Relaxed crystal structures

Mn2ZrF8·6H2O (C2/c), relaxed in r2SCAN+U+rVV10:
{"group": "C2/c", "cell": {"a": 11.174, "b": 8.061, "c": 12.487, "beta": 111.44}, "sites": [["Mn", "8f", 0.1784, 0.1101, 0.2131], ["Zr", "4e", 0, 0.7652, 0.25], ["O", "8f", 0.0384, 0.2996, 0.1075], ["O", "8f", 0.1868, 0.2231, 0.3678], ["O", "8f", 0.2001, 0.0222, 0.0572], ["H", "8f", 0.0495, 0.3104, 0.0332], ["H", "8f", 0.0624, 0.4075, 0.1463], ["H", "8f", 0.1073, 0.2397, 0.3829], ["H", "8f", 0.1297, 0.0267, 0.982], ["H", "8f", 0.2256, 0.4202, 0.9503], ["H", "8f", 0.2365, 0.325, 0.396], ["F", "8f", 0.0042, 0.0285, 0.8565], ["F", "8f", 0.0883, 0.3202, 0.9189], ["F", "8f", 0.1155, 0.4316, 0.7299], ["F", "8f", 0.1906, 0.1447, 0.7892]]}

Mn(OH)F (P-3m1), relaxed in r2SCAN+U+rVV10:
{"group": "P-3m1", "cell": {"a": 3.316, "c": 8.663}, "sites": [["Mn", "2c", 0, 0, 0.2361], ["F", "2d", "1/3", "2/3", 0.1258], ["O", "2d", "1/3", "2/3", 0.6406], ["H", "2d", "1/3", "2/3", 0.5293]]}

MnTa2F12 (R-3), relaxed in r2SCAN+U+rVV10:
{"group": "R-3", "cell": {"a": 4.998, "c": 28.005}, "sites": [["Mn", "3a", 0, 0, 0], ["Ta", "6c", 0, 0, 0.2423], ["F", "18f", 0.6837, 0.6427, 0.045], ["F", "18f", 0.6656, 0.0121, 0.1238]]}

MnTa2F12 (R-3), relaxed in optB86b-vdW:
{"group": "R-3", "cell": {"a": 5.108, "c": 28.347}, "sites": [["Mn", "3a", 0, 0, 0], ["Ta", "6c", 0, 0, 0.2439], ["F", "18f", 0.6918, 0.6434, 0.0439], ["F", "18f", 0.661, 0.0159, 0.1225]]}

MnV2F12 (R-3), relaxed in r2SCAN+U+rVV10:
{"group": "R-3", "cell": {"a": 4.865, "c": 26.911}, "sites": [["Mn", "3a", 0, 0, 0], ["V", "6c", 0, 0, 0.2435], ["F", "18f", 0.6779, 0.6349, 0.0456], ["F", "18f", 0.6585, 0.0266, 0.1225]]}

MnV2F12 (P21), relaxed in r2SCAN+U+rVV10:
{"group": "P2_1", "cell": {"a": 4.864, "b": 18.058, "c": 4.858, "beta": 120.05}, "sites": [["Mn", "2a", 0.1768, 0, 0.0002], ["V", "2a", 0.842, 0.1339, 0.3327], ["V", "2a", 0.5102, 0.866, 0.6669], ["F", "2a", 0.8539, 0.0677, 0.6347], ["F", "2a", 0.5416, 0.0677, 0.0411], ["F", "2a", 0.1332, 0.0685, 0.3217], ["F", "2a", 0.4997, 0.932, 0.3654], ["F", "2a", 0.8122, 0.9319, 0.9581], ["F", "2a", 0.2198, 0.9321, 0.6775], ["F", "2a", 0.8318, 0.1835, 0.0268], ["F", "2a", 0.1456, 0.1831, 0.6326], ["F", "2a", 0.5396, 0.1815, 0.34], ["F", "2a", 0.517, 0.8175, 0.9737], ["F", "2a", 0.2025, 0.8176, 0.3672], ["F", "2a", 0.8086, 0.8171, 0.6595]]}

Mn(AsF6)2 (P21), relaxed in r2SCAN+U+rVV10:
{"group": "P2_1", "cell": {"a": 4.901, "b": 17.849, "c": 4.888, "beta": 120.08}, "sites": [["Mn", "2a", 0.1711, 0, 0.0009], ["As", "2a", 0.8353, 0.1318, 0.3323], ["As", "2a", 0.5046, 0.8682, 0.6675], ["F", "2a", 0.8416, 0.0672, 0.621], ["F", "2a", 0.5491, 0.0672, 0.0475], ["F", "2a", 0.1207, 0.0682, 0.3282], ["F", "2a", 0.501, 0.9324, 0.379], ["F", "2a", 0.7936, 0.9323, 0.9519], ["F", "2a", 0.2215, 0.9328, 0.6713], ["F", "2a", 0.8286, 0.1809, 0.0338], ["F", "2a", 0.131, 0.1807, 0.6275], ["F", "2a", 0.5379, 0.1789, 0.3361], ["F", "2a", 0.5078, 0.8201, 0.9666], ["F", "2a", 0.2048, 0.8201, 0.3721], ["F", "2a", 0.7976, 0.8194, 0.6635]]}

MnGa(AsF6)F6 (P1), relaxed in r2SCAN+U+rVV10:
{"group": "P1", "cell": {"a": 4.814, "b": 4.81, "c": 17.536, "alpha": 90, "beta": 90.08, "gamma": 120.04}, "sites": [["Ga", "1a", 0, 0, 0.2486], ["As", "1a", 0.6685, 0.3343, 0.3879], ["Mn", "1a", 0.3337, 0.6666, 0.1262], ["F", "1a", 0.7083, 0.6493, 0.3234], ["F", "1a", 0.3527, 0.0592, 0.3237], ["F", "1a", 0.9424, 0.2932, 0.3235], ["F", "1a", 0.6368, 0.0196, 0.4376], ["F", "1a", 0.9855, 0.6182, 0.4369], ["F", "1a", 0.3873, 0.3676, 0.4376], ["F", "1a", 0.3183, 0.3507, 0.2025], ["F", "1a", 0.6497, 0.9686, 0.2024], ["F", "1a", 0.0329, 0.6825, 0.2021], ["F", "1a", 0.3439, 0.9788, 0.0782], ["F", "1a", 0.0219, 0.3618, 0.0787], ["F", "1a", 0.6391, 0.657, 0.0797], ["Ga", "1a", 0.3373, -0.0022, 0.7692], ["As", "1a", 0.0029, 0.3315, 0.6299], ["Mn", "1a", 0.6716, 0.6651, 0.8916], ["F", "1a", 0.044, 0.6468, 0.6946], ["F", "1a", 0.6891, 0.0559, 0.6944], ["F", "1a", 0.2782, 0.2907, 0.694], ["F", "1a", 0.97, 0.0178, 0.5796], ["F", "1a", 0.3162, 0.6159, 0.5805], ["F", "1a", 0.7177, 0.3638, 0.5814], ["F", "1a", 0.656, 0.3488, 0.8154], ["F", "1a", -0.0122, 0.9663, 0.8156], ["F", "1a", 0.3704, 0.68, 0.8155], ["F", "1a", 0.6807, 0.9784, 0.9389], ["F", "1a", 0.3577, 0.361, 0.9387], ["F", "1a", 0.9749, 0.6558, 0.9392]]}

Mn(AsF6)2 (R-3), relaxed in r2SCAN+U+rVV10:
{"group": "R-3", "cell": {"a": 4.899, "c": 26.637}, "sites": [["Mn", "3a", 0, 0, 0], ["As", "6c", 0, 0, 0.245], ["F", "18f", 0.6721, 0.6218, 0.0452], ["F", "18f", 0.6605, 0.0339, 0.1207]]}

Mn(AsF6)2 (R-3), relaxed in r2SCAN+U+rVV10:
{"group": "R-3", "cell": {"a": 9.727, "c": 26.93}, "sites": [["Mn", "9e", 0.5, 0, 0], ["Mn", "3b", 0, 0, 0.5], ["As", "6c", 0, 0, 0.245], ["As", "18f", 0.5017, 0.0124, 0.2483], ["F", "18f", 0.1676, 0.1866, 0.0454], ["F", "18f", 0.163, 0.185, 0.5472], ["F", "18f", 0.664, 0.1882, 0.0457], ["F", "18f", 0.3123, 0.9758, 0.0461], ["F", "18f", 0.5227, 0.8346, 0.0454], ["F", "18f", 0.6636, 0.1828, 0.5461], ["F", "18f", 0.3121, 0.982, 0.5455], ["F", "18f", 0.521, 0.8371, 0.5454]]}
